Relaxed structures from a DFT study of gaseous Ta(OMe); name: methoxotantalum

They can include metastable forms and fragments. An ion may have rearranged or come apart. Learned potentials proposed many of the starting structures.

The neutral form of Ta(OMe) (1 C, 3 H, 1 O and 1 Ta atoms, triplet), relaxed in ωB97X-D3(BJ):
6
pbc="F F F"
Ta -1.62 1.097 -1.756
C 0.364 -0.246 0.395
O -0.505 0.335 -0.547
H -0.221 -0.658 1.219
H 0.934 -1.044 -0.085
H 1.047 0.516 0.774

The cation of Ta(OMe) (1 C, 3 H, 1 O and 1 Ta atoms, charge +1, quartet), relaxed in ωB97X-D3(BJ):
6
pbc="F F F"
Ta -1.571 1.092 -1.758
C 0.368 -0.256 0.412
O -0.501 0.349 -0.564
H -0.258 -0.709 1.179
H 0.968 -1.006 -0.099
H 0.994 0.53 0.83

The anion of Ta(OMe) (1 C, 3 H, 1 O and 1 Ta atoms, charge -1, quartet), relaxed in ωB97X-D3(BJ):
6
pbc="F F F"
Ta -1.976 -1.25 0.857
C 0.407 0.283 -0.196
O -0.111 -0.762 0.578
H -0.384 0.87 -0.685
H 1.067 -0.11 -0.983
H 0.997 0.97 0.429
